Relaxed structures: Fm-3m TiN(100) on F-43m ScNiSb(110)

6 cells of TiN(100) on 2 of ScNiSb(110), with [011] along [001]; the film is strained by +1.3% and −4.5% in the plane and +0.7% along its normal. The learned potential PET-MAD placed the film on the substrate, for up to three pairs of terminations. DFT then relaxed up to 6 Å on each side of the interface, with the rest of the substrate held and the rest of the film rigid, and the same atoms of each slab alone.

The interface (36 N, 22 Ni, 22 Sb, 22 Sc and 36 Ti atoms), relaxed in r2SCAN+rVV10:
138
Lattice="0 6.0657 0 -8.5783 0 0 0 0 48" pbc="T T F"
Sb -4.289 3.015 6.58
Sb 0 3.015 6.58
Sc -4.288 6.031 6.783
Sc 0.001 6.031 6.783
Ni -6.434 4.454 6.883
Ni -2.145 4.454 6.883
Sc -6.431 3.027 8.833
Sc -2.142 3.027 8.833
Sb -6.434 0.01 8.862
Sb -2.145 0.01 8.862
Ni -4.289 1.508 8.877
Ni 0 1.508 8.877
Sc -8.576 0.001 10.997
Sc -4.287 0.001 10.997
Sb -4.29 3.034 10.996
Sb -0.001 3.034 10.996
Ni -6.434 4.547 10.998
Ni -2.145 4.547 10.998
Sb -6.434 0 13.124
Sb -2.145 0 13.124
Ni -4.289 1.516 13.124
Ni 0 1.516 13.124
Sc -6.434 3.033 13.124
Sc -2.145 3.033 13.124
Sc -4.289 0 15.268
Sc 0 0 15.268
Sb -4.289 3.033 15.268
Sb 0 3.033 15.268
Ni -6.434 4.549 15.268
Ni -2.145 4.549 15.268
Sb -6.434 0 17.413
Sb -2.145 0 17.413
Ni -4.289 1.516 17.413
Ni 0 1.516 17.413
Sc -6.434 3.033 17.413
Sc -2.145 3.033 17.413
Sc -4.289 0 19.557
Sc 0 0 19.557
Sb -4.289 3.033 19.557
Sb 0 3.033 19.557
Ni -6.434 4.549 19.557
Ni -2.145 4.549 19.557
Sb -6.434 0 21.702
Sb -2.145 0 21.702
Ni -4.289 1.516 21.702
Ni 0 1.516 21.702
Sc -6.434 3.033 21.702
Sc -2.145 3.033 21.702
Sb -4.289 3.034 23.834
Sb 0 3.034 23.834
Ni -6.434 4.546 23.828
Ni -2.144 4.559 23.841
Sc -4.276 6.062 23.853
Sc -0.013 6.062 23.853
Sb -6.433 0.001 25.972
Ni -8.574 1.506 25.955
Ni -4.293 1.506 25.955
Sc -6.434 3.011 25.97
Sc -2.144 3.057 25.96
Sb -2.144 0.035 26.066
Ni -6.433 4.539 28.045
Sb -4.257 3.066 28.057
Sb -0.031 3.067 28.057
Ni -2.144 4.601 28.12
Sc -8.436 0.081 28.264
Sc -4.429 0.081 28.264
Ti -6.429 4.795 30.532
N -4.97 0.25 30.587
N -7.887 0.25 30.587
N -2.139 0.287 30.648
Ti -6.428 1.807 30.788
Ti -3.559 1.808 30.791
Ti -0.72 1.808 30.791
N -2.14 3.278 30.793
Ti -3.549 4.751 30.8
Ti -0.731 4.751 30.801
N -7.84 3.299 30.852
N -5.017 3.299 30.853
Ti -7.855 0.242 32.815
Ti -5.003 0.242 32.814
Ti -2.139 0.269 32.842
N -6.429 1.763 32.812
N -3.576 1.77 32.843
N -0.703 1.77 32.844
N -6.429 4.826 32.808
N -3.564 4.816 32.836
N -0.715 4.815 32.836
Ti -7.842 3.311 32.886
Ti -5.015 3.311 32.887
Ti -2.14 3.285 32.895
Ti -6.428 1.778 34.934
N -7.856 0.263 34.98
N -5.001 0.263 34.98
N -2.139 0.266 34.988
Ti -3.573 1.78 34.955
Ti -0.706 1.78 34.954
N -7.857 3.3 35.012
N -5 3.3 35.013
N -2.139 3.295 35.013
Ti -6.428 4.82 34.982
Ti -3.569 4.816 34.95
Ti -0.709 4.816 34.95
Ti -7.859 0.266 37.12
Ti -4.999 0.266 37.12
Ti -2.14 0.266 37.12
N -6.428 1.781 37.089
N -3.568 1.781 37.089
N -0.709 1.781 37.089
Ti -7.859 3.299 37.12
Ti -4.999 3.299 37.12
Ti -2.14 3.299 37.12
N -6.428 4.814 37.089
N -3.568 4.814 37.089
N -0.709 4.814 37.089
N -7.859 0.264 39.228
N -4.999 0.264 39.228
N -2.14 0.264 39.228
Ti -6.431 1.78 39.208
Ti -3.571 1.78 39.208
Ti -0.712 1.78 39.208
N -7.859 3.297 39.228
N -4.999 3.297 39.228
N -2.14 3.297 39.228
Ti -6.431 4.813 39.208
Ti -3.571 4.813 39.208
Ti -0.712 4.813 39.208
Ti -7.859 0.263 41.224
Ti -4.999 0.263 41.224
Ti -2.14 0.263 41.224
Ti -7.859 3.296 41.224
Ti -4.999 3.296 41.224
Ti -2.14 3.296 41.224
N -6.428 1.781 41.422
N -3.569 1.781 41.422
N -0.71 1.781 41.422
N -6.428 4.814 41.422
N -3.569 4.814 41.422
N -0.71 4.814 41.422

The strained slab of Fm-3m TiN(100) alone (36 N and 36 Ti atoms), relaxed in r2SCAN+rVV10:
72
Lattice="0 6.0657 0 -8.5783 0 0 0 0 24" pbc="T T F"
N -7.858 0.274 6.632
N -4.998 0.274 6.632
N -2.139 0.274 6.632
N -7.858 3.307 6.632
N -4.998 3.307 6.632
N -2.139 3.307 6.632
Ti -6.428 1.791 6.816
Ti -3.569 1.791 6.816
Ti -0.709 1.791 6.816
Ti -6.428 4.823 6.816
Ti -3.569 4.823 6.816
Ti -0.709 4.823 6.816
Ti -7.858 0.274 8.844
Ti -4.998 0.274 8.844
Ti -2.139 0.275 8.844
N -6.428 1.791 8.8
N -3.569 1.791 8.8
N -0.709 1.791 8.8
Ti -7.858 3.307 8.844
Ti -4.998 3.307 8.844
Ti -2.139 3.307 8.844
N -6.428 4.824 8.8
N -3.569 4.824 8.8
N -0.709 4.824 8.8
Ti -6.428 1.791 10.896
Ti -3.568 1.791 10.896
Ti -0.709 1.791 10.896
Ti -6.428 4.824 10.896
Ti -3.568 4.824 10.896
Ti -0.709 4.824 10.896
N -7.857 0.274 10.966
N -4.998 0.274 10.966
N -2.139 0.274 10.966
N -7.857 3.307 10.966
N -4.998 3.307 10.966
N -2.139 3.307 10.966
N -6.427 1.79 13.049
N -3.568 1.79 13.049
N -0.708 1.79 13.049
N -6.427 4.823 13.049
N -3.568 4.823 13.049
N -0.708 4.823 13.049
Ti -7.858 0.275 13.08
Ti -4.998 0.275 13.08
Ti -2.139 0.275 13.08
Ti -7.858 3.308 13.08
Ti -4.998 3.308 13.08
Ti -2.139 3.308 13.08
N -7.858 0.273 15.188
N -4.998 0.273 15.188
N -2.139 0.273 15.188
Ti -6.43 1.789 15.168
Ti -3.571 1.789 15.168
Ti -0.711 1.789 15.168
N -7.858 3.306 15.188
N -4.998 3.306 15.188
N -2.139 3.306 15.188
Ti -6.43 4.822 15.168
Ti -3.571 4.822 15.168
Ti -0.711 4.822 15.168
Ti -7.858 0.272 17.184
Ti -4.999 0.272 17.184
Ti -2.139 0.272 17.184
Ti -7.858 3.305 17.184
Ti -4.999 3.305 17.184
Ti -2.139 3.305 17.184
N -6.428 1.791 17.382
N -3.568 1.791 17.382
N -0.709 1.791 17.382
N -6.428 4.824 17.382
N -3.568 4.824 17.382
N -0.709 4.824 17.382
